Relaxed structures: Fm-3m CaTe(100) on Pmn21 Cu2MgSiS4(010)

7 cells of CaTe(100) on 3 of Cu2MgSiS4(010), with [013] along [101]; the film is strained by +1.4% and −3.5% in the plane and +0.6% along its normal. The learned potential PET-MAD placed the film on the substrate, for up to three pairs of terminations. DFT then relaxed up to 6 Å on each side of the interface, with the rest of the substrate held and the rest of the film rigid, and the same atoms of each slab alone.

The interface (42 Ca, 36 Cu, 18 Mg, 72 S, 18 Si and 42 Te atoms), relaxed in r2SCAN+rVV10:
228
Lattice="6.1539 7.5068 0 -12.3078 7.5068 0 0 0 50.4" pbc="T T F"
S 0.742 1.722 7.23
S -5.412 5.784 7.233
S 0.742 5.784 7.233
S -5.412 9.229 7.23
S 0.742 9.229 7.23
S -5.412 13.29 7.233
Cu -9.486 9.366 7.949
Cu -3.332 9.366 7.949
Cu 2.822 9.366 7.949
Cu -3.332 5.642 7.954
Cu 2.821 5.642 7.954
Cu -3.332 13.149 7.954
S -8.265 7.505 8.139
S -2.111 7.505 8.139
S 4.043 7.505 8.139
Si -12.256 7.506 8.267
Si -6.102 7.506 8.267
Si 0.052 7.506 8.267
Mg -6.021 3.753 8.463
Mg 0.133 3.753 8.463
Mg -6.021 11.259 8.463
S -2.358 3.752 8.615
S -8.511 11.258 8.615
S -2.358 11.258 8.615
S -11.631 7.51 10.343
S -5.477 7.51 10.343
S 0.677 7.51 10.343
Mg -9.168 7.508 10.442
Mg -3.014 7.508 10.442
Mg 3.14 7.508 10.442
Si -3.032 3.755 10.654
Si -9.186 11.262 10.654
Si -3.032 11.262 10.654
S -5.166 3.755 10.757
S 0.988 3.755 10.757
S -5.166 11.262 10.757
Cu 0.01 1.832 11.521
Cu -6.145 5.68 11.519
Cu 0.008 5.68 11.519
Cu -6.144 9.339 11.521
Cu 0.01 9.339 11.521
Cu -6.145 13.187 11.519
S -2.263 2.024 11.648
S -8.418 5.487 11.647
S -2.264 5.487 11.647
S 3.89 5.487 11.647
S -8.417 9.531 11.648
S -2.263 9.531 11.648
S 0.801 1.72 13.692
S -5.353 5.787 13.692
S 0.801 5.787 13.692
S -5.353 9.226 13.692
S 0.801 9.226 13.692
S -5.353 13.294 13.692
Cu -3.085 1.895 13.795
Cu -3.085 5.612 13.795
Cu 3.069 5.612 13.795
Cu -9.239 9.402 13.795
Cu -3.085 9.402 13.795
Cu -3.085 13.119 13.795
S -8.243 7.507 14.609
S -2.09 7.507 14.609
S 4.064 7.507 14.609
Si -12.261 7.507 14.716
Si -6.107 7.507 14.716
Si 0.047 7.507 14.716
Mg -6.094 3.753 14.86
Mg 0.06 3.753 14.86
Mg -6.094 11.26 14.86
S -2.392 3.753 14.955
S -8.546 11.26 14.955
S -2.392 11.26 14.955
S -11.623 7.507 16.755
S -5.469 7.507 16.755
S 0.685 7.507 16.755
Mg -9.171 7.507 16.851
Mg -3.017 7.507 16.851
Mg 3.137 7.507 16.851
Si -3.03 3.753 16.995
Si -9.184 11.26 16.995
Si -3.03 11.26 16.995
S -5.167 3.753 17.101
S 0.987 3.753 17.101
S -5.166 11.26 17.101
Cu -0.008 1.858 17.916
Cu -6.162 5.648 17.916
Cu -0.008 5.648 17.916
Cu -6.162 9.365 17.916
Cu -0.008 9.365 17.916
Cu -6.162 13.155 17.916
S -2.276 2.034 18.018
S -8.43 5.473 18.018
S -2.276 5.473 18.018
S 3.878 5.473 18.018
S -8.43 9.54 18.018
S -2.276 9.54 18.018
S 0.779 1.678 20.087
Cu 3.024 5.638 20.14
S -5.347 5.787 20.085
S 0.77 5.802 20.073
S -5.337 9.242 20.073
S 0.771 9.253 20.087
Cu -9.277 9.366 20.146
S -5.365 13.284 20.108
Cu -3.08 5.63 20.182
Cu -3.073 9.404 20.181
Cu 3.045 9.393 20.165
Cu -3.097 13.113 20.169
S -8.209 7.506 20.903
S 4.035 7.497 20.96
Si -6.079 7.525 21.098
S -2.125 7.515 21.057
Si 0.008 7.524 21.079
Mg -0.029 3.727 21.158
S -8.559 11.257 21.178
Si -6.142 14.991 21.152
S -2.474 3.741 21.341
Mg -6.07 3.782 21.32
Mg -6.106 11.25 21.282
S -2.394 11.272 21.323
S 0.683 7.535 23.133
Mg -9.262 7.604 23.061
Mg 3.147 7.44 23.212
S -11.688 7.489 23.215
S -5.43 7.551 23.156
Si -9.195 11.254 23.201
Si -2.966 3.664 23.433
S 0.967 3.704 23.372
Mg -2.956 7.509 23.376
Si -3.075 11.339 23.352
S -5.203 11.206 23.549
S -5.148 3.748 23.654
Cu -6.345 5.62 23.835
Cu -0.12 5.574 23.814
Cu -0.247 9.429 23.858
S -2.175 1.908 24.322
S 3.865 5.388 24.287
S -8.526 5.632 24.278
S -8.486 9.576 24.266
Cu -6.166 13.113 24.419
Cu 0.117 1.903 24.543
S -2.234 5.392 24.458
Cu -6.217 9.329 24.453
S -2.364 9.656 24.461
Ca -8.506 11.322 26.847
Te 1.114 2.111 26.972
Te -6.536 8.573 26.992
Te -5.8 12.952 27.032
Te 1.928 6.506 27.13
Ca -9.232 6.91 27.144
Ca -0.679 4.848 27.242
Ca 4.556 8.152 27.217
Ca -3.914 10.224 27.174
Te -2.295 7.544 27.34
Ca -4.868 5.896 27.422
Te -1.312 11.83 27.416
Te -3.285 3.266 27.458
Ca 0.297 9.165 27.45
Te -8.49 11.289 30.215
Ca 1.174 2.183 30.325
Ca 2.061 6.457 30.345
Te -9.361 7.043 30.328
Ca -5.856 12.918 30.327
Te -0.559 4.847 30.415
Ca -2.325 7.557 30.45
Te 4.706 8.063 30.385
Ca -6.717 8.658 30.352
Te -4.1 10.263 30.375
Ca -3.212 3.264 30.493
Te -4.976 5.989 30.496
Te 0.311 9.142 30.516
Ca -1.443 11.848 30.47
Te 1.186 2.192 33.586
Te -3.209 3.265 33.586
Ca -0.572 4.873 33.586
Ca -4.968 5.946 33.586
Te 2.065 6.482 33.586
Ca -9.363 7.018 33.586
Te -2.33 7.554 33.586
Ca 4.703 8.09 33.586
Te -6.726 8.627 33.586
Ca 0.307 9.163 33.586
Ca -4.088 10.235 33.586
Ca -8.484 11.308 33.586
Te -1.451 11.844 33.586
Te -5.847 12.916 33.586
Ca 1.186 2.192 36.785
Ca -3.209 3.265 36.785
Te -0.572 4.873 36.785
Te -4.968 5.946 36.785
Ca 2.065 6.482 36.785
Te -9.363 7.018 36.785
Ca -2.33 7.554 36.785
Te 4.703 8.09 36.785
Ca -6.726 8.627 36.785
Te 0.307 9.163 36.785
Te -4.088 10.235 36.785
Te -8.484 11.308 36.785
Ca -1.451 11.844 36.785
Ca -5.847 12.916 36.785
Te 1.187 2.198 39.945
Te -3.208 3.27 39.945
Te 2.067 6.487 39.945
Te -2.329 7.56 39.945
Te -6.725 8.632 39.945
Te -1.45 11.849 39.945
Te -5.846 12.922 39.945
Ca -0.569 4.877 40.001
Ca -4.965 5.949 40.001
Ca -9.36 7.022 40.001
Ca 4.706 8.094 40.001
Ca 0.31 9.166 40.001
Ca -4.086 10.239 40.001
Ca -8.481 11.311 40.001
Ca 1.191 2.19 43.046
Ca -3.204 3.262 43.046
Ca 2.07 6.479 43.046
Ca -2.325 7.552 43.046
Ca -6.721 8.624 43.046
Ca -1.446 11.841 43.046
Ca -5.842 12.914 43.046
Te -0.566 4.87 43.221
Te -4.961 5.942 43.221
Te -9.357 7.014 43.221
Te 4.709 8.087 43.221
Te 0.313 9.159 43.221
Te -4.082 10.232 43.221
Te -8.478 11.304 43.221

The strained slab of Fm-3m CaTe(100) alone (42 Ca and 42 Te atoms), relaxed in r2SCAN+rVV10:
84
Lattice="6.1539 7.5068 0 -12.3078 7.5068 0 0 0 30.24" pbc="T T F"
Te 1.186 2.195 7.092
Te -3.208 3.268 7.085
Te 2.066 6.485 7.085
Te -2.33 7.558 7.085
Te -6.727 8.629 7.085
Te -1.451 11.845 7.086
Te -5.847 12.919 7.086
Ca -0.571 4.877 7.263
Ca -4.967 5.947 7.262
Ca -9.363 7.018 7.262
Ca 4.703 8.092 7.264
Ca 0.308 9.165 7.263
Ca -4.089 10.237 7.262
Ca -8.483 11.31 7.262
Ca 1.186 2.195 10.298
Ca -3.21 3.267 10.301
Ca 2.064 6.485 10.301
Ca -2.331 7.556 10.3
Ca -6.728 8.629 10.301
Ca -1.452 11.847 10.3
Ca -5.848 12.919 10.301
Te -0.573 4.877 10.36
Te -4.968 5.95 10.36
Te -9.365 7.021 10.36
Te 4.701 8.094 10.361
Te 0.306 9.166 10.362
Te -4.09 10.238 10.359
Te -8.485 11.311 10.36
Te 1.185 2.195 13.52
Te -3.211 3.267 13.52
Ca -0.574 4.875 13.52
Ca -4.969 5.948 13.52
Te 2.064 6.484 13.52
Ca -9.365 7.02 13.52
Te -2.332 7.556 13.52
Ca 4.701 8.093 13.52
Te -6.728 8.629 13.52
Ca 0.305 9.165 13.52
Ca -4.09 10.238 13.52
Ca -8.486 11.31 13.52
Te -1.453 11.846 13.52
Te -5.849 12.918 13.52
Ca 1.185 2.195 16.719
Ca -3.211 3.267 16.719
Te -0.574 4.875 16.719
Te -4.969 5.948 16.719
Ca 2.064 6.484 16.719
Te -9.365 7.02 16.719
Ca -2.332 7.556 16.719
Te 4.701 8.093 16.719
Ca -6.728 8.629 16.719
Te 0.305 9.165 16.719
Te -4.09 10.238 16.719
Te -8.486 11.31 16.719
Ca -1.453 11.846 16.719
Ca -5.849 12.918 16.719
Te 1.186 2.2 19.879
Te -3.21 3.272 19.879
Ca -0.571 4.879 19.935
Ca -4.967 5.952 19.935
Te 2.065 6.489 19.879
Ca -9.362 7.024 19.935
Te -2.331 7.562 19.879
Ca 4.704 8.096 19.935
Te -6.726 8.634 19.879
Ca 0.308 9.169 19.935
Ca -4.087 10.241 19.935
Ca -8.483 11.313 19.935
Te -1.452 11.851 19.879
Te -5.847 12.924 19.879
Ca 1.19 2.192 22.98
Ca -3.206 3.264 22.98
Ca 2.069 6.481 22.98
Ca -2.327 7.554 22.98
Ca -6.723 8.626 22.98
Ca -1.448 11.844 22.98
Ca -5.844 12.916 22.98
Te -0.568 4.872 23.155
Te -4.963 5.944 23.155
Te -9.359 7.017 23.155
Te 4.707 8.089 23.155
Te 0.312 9.162 23.155
Te -4.084 10.234 23.155
Te -8.48 11.306 23.155
